Relaxed surfaces of YScAl (Cmcm)

Miller indices refer to the conventional cell with roughly a = 3.6 Å, b = 15.7 Å, c = 5.1 Å. A slab's termination, or an adsorbate's site, needn't be the most stable one. Unless it was free, the lattice is the bulk crystal's, which may come from another functional.

A (010) slab (2 Al, 2 Sc and 2 Y atoms), relaxed in RPBE:
6
Lattice="3.6343 0 0 0 5.1434 0 0 0 20.7347" pbc="T T F"
Y 0 3.858 7.612
Al 1.817 1.286 7.867
Sc 0 1.286 10.184
Sc 1.817 3.858 10.551
Al 0 3.858 12.868
Y 1.817 1.286 13.123

A (010) slab with N added as an adsorbate (4 Al, 1 N, 4 Sc and 4 Y atoms), relaxed in RPBE with the first 6 atoms held:
13
Lattice="3.6343 5.1434 0 -3.6343 5.1434 0 0 0 20.7347" pbc="T T F"
Y 0 3.858 6.362
Y 0 9.001 6.362
Al -1.817 6.429 6.617
Al 1.817 6.429 6.617
Sc 0 1.286 8.934
Sc 0 6.429 8.934
Sc -1.817 3.856 9.283
Sc 1.817 3.858 9.393
Al -0.136 3.858 11.631
N 1.817 3.857 11.619
Al 0.136 9.002 11.631
Y 1.817 6.185 11.903
Y -1.817 6.673 11.902

A (010) slab with N added as an adsorbate (4 Al, 1 N, 4 Sc and 4 Y atoms), relaxed in RPBE with the first 6 atoms held:
13
Lattice="3.6343 5.1434 0 -3.6343 5.1434 0 0 0 20.7347" pbc="T T F"
Y 0 3.858 6.362
Y 0 9.001 6.362
Al -1.817 6.429 6.617
Al 1.817 6.429 6.617
Sc 0 1.286 8.934
Sc 0 6.429 8.934
Sc -1.813 3.927 9.152
Sc 1.802 3.763 9.374
Al -0.431 3.286 11.546
Al 0.272 8.497 11.464
Y -1.898 6.284 11.97
Y 1.836 5.752 12.182
N -0.154 1.811 12.672

A (010) slab with Al2Y4 beyond the crystal's formula (6 Al, 4 Sc and 8 Y atoms), relaxed in r2SCAN:
18
Lattice="3.6106 0 0 0 10.1806 0 0 0 25.9748" pbc="T T F"
Al 0 3.83 7.746
Y 1.805 6.249 7.844
Y 1.805 1.4 7.912
Al 0 6.365 10.341
Y 1.805 8.908 10.253
Y 1.805 3.796 10.419
Al 0 1.24 10.463
Sc 1.805 6.367 12.622
Sc 1.805 1.266 12.764
Sc 0 8.915 13.211
Sc 0 3.814 13.353
Al 1.805 8.941 15.512
Al 1.805 3.815 15.634
Y 0 6.385 15.556
Y 0 1.272 15.721
Y 0 3.932 18.13
Y 0 8.78 18.062
Al 1.805 6.35 18.229

A (010) slab with Y2 beyond the crystal's formula (2 Al, 2 Sc and 4 Y atoms), relaxed in r2SCAN:
8
Lattice="3.6106 0 0 0 5.0903 0 0 0 23.6659" pbc="T T F"
Y 0 1.273 7.389
Sc 1.805 3.818 8.341
Y 1.805 1.273 10.53
Al 0 3.818 10.568
Al 0 1.273 13.098
Y 1.805 3.818 13.136
Sc 1.805 1.273 15.325
Y 0 3.818 16.277

A (010) slab with Sc2Y2 beyond the crystal's formula (6 Al, 8 Sc and 8 Y atoms), relaxed in r2SCAN:
22
Lattice="3.6106 0 0 0 10.1806 0 0 0 28.5669" pbc="T T F"
Y 0 3.684 7.721
Y 0 9.039 7.69
Al 1.805 1.266 7.885
Sc 0 6.364 9.972
Sc 0 1.281 10.184
Sc 1.805 3.799 10.642
Sc 1.805 8.939 10.589
Al 0 8.923 12.863
Al 0 3.819 12.961
Y 1.805 6.364 12.951
Y 1.805 1.285 13.087
Y 1.805 8.896 15.48
Y 1.805 3.817 15.616
Al 0 6.362 15.606
Al 0 1.257 15.704
Sc 1.805 6.381 17.925
Sc 1.805 1.241 17.977
Sc 0 8.899 18.383
Sc 0 3.816 18.595
Al 1.805 8.915 20.682
Y 0 6.497 20.846
Y 0 1.141 20.877

A (010) slab with Sc2Y4 beyond the crystal's formula (2 Al, 4 Sc and 6 Y atoms), relaxed in r2SCAN:
12
Lattice="3.6106 0 0 0 5.0903 0 0 0 28.5669" pbc="T T F"
Y 1.805 1.273 6.807
Y 0 3.818 7.908
Sc 0 1.273 9.877
Sc 1.805 3.818 10.682
Y 1.805 1.273 13.003
Al 0 3.818 12.981
Al 0 1.273 15.586
Y 1.805 3.818 15.564
Sc 1.805 1.273 17.885
Sc 0 3.818 18.69
Y 0 1.273 20.659
Y 1.805 3.818 21.76

A (010) slab (4 Al, 4 Sc and 4 Y atoms), relaxed in r2SCAN:
12
Lattice="3.6106 0 0 0 5.0903 0 0 0 28.5669" pbc="T T F"
Y 0 3.818 7.62
Al 1.805 1.273 7.907
Sc 0 1.273 10.165
Sc 1.805 3.818 10.552
Al 0 3.818 12.803
Y 1.805 1.273 13.096
Y 1.805 3.818 15.471
Al 0 1.273 15.764
Sc 1.805 1.273 18.015
Sc 0 3.818 18.402
Al 1.805 3.818 20.66
Y 0 1.273 20.947

A (010) slab with Al4Y8 beyond the crystal's formula (8 Al, 4 Sc and 12 Y atoms), relaxed in r2SCAN:
24
Lattice="3.6106 0 0 0 10.1806 0 0 0 30.4798" pbc="T T F"
Y 0 4.492 7.619
Y 0 8.332 7.681
Y 0 1.28 9.836
Al 1.805 3.81 9.895
Al 1.805 8.955 10.004
Y 0 6.38 10.329
Al 1.805 1.244 12.477
Y 0 3.785 12.504
Y 0 8.884 12.623
Al 1.805 6.31 12.868
Sc 0 1.253 14.834
Sc 0 6.374 15.081
Sc 1.805 3.807 15.399
Sc 1.805 8.927 15.646
Al 0 3.871 17.611
Y 1.805 1.297 17.856
Y 1.805 6.395 17.976
Al 0 8.937 18.003
Y 1.805 3.801 20.151
Al 0 1.225 20.475
Al 0 6.371 20.584
Y 1.805 8.9 20.643
Y 1.805 1.848 22.799
Y 1.805 5.688 22.861

A (010) slab with Al2Sc4 beyond the crystal's formula (8 Al, 10 Sc and 6 Y atoms), relaxed in r2SCAN:
24
Lattice="5.0903 0 0 0 7.2212 0 0 0 28.5669" pbc="T T F"
Y 3.818 0 7.599
Al 1.273 2.03 7.89
Sc 3.818 3.611 7.894
Al 1.273 5.192 7.89
Sc 1.273 0 10.032
Sc 1.273 3.611 10.284
Sc 3.818 1.777 10.552
Sc 3.818 5.444 10.552
Al 3.818 0 12.827
Al 3.818 3.611 12.789
Y 1.273 1.791 13.09
Y 1.273 5.43 13.09
Y 3.818 1.791 15.476
Y 3.818 5.43 15.476
Al 1.273 0 15.74
Al 1.273 3.611 15.777
Sc 1.273 1.777 18.015
Sc 1.273 5.444 18.015
Sc 3.818 3.611 18.283
Sc 3.818 0 18.535
Al 3.818 2.03 20.677
Sc 1.273 3.611 20.673
Al 3.818 5.192 20.677
Y 1.273 0 20.968
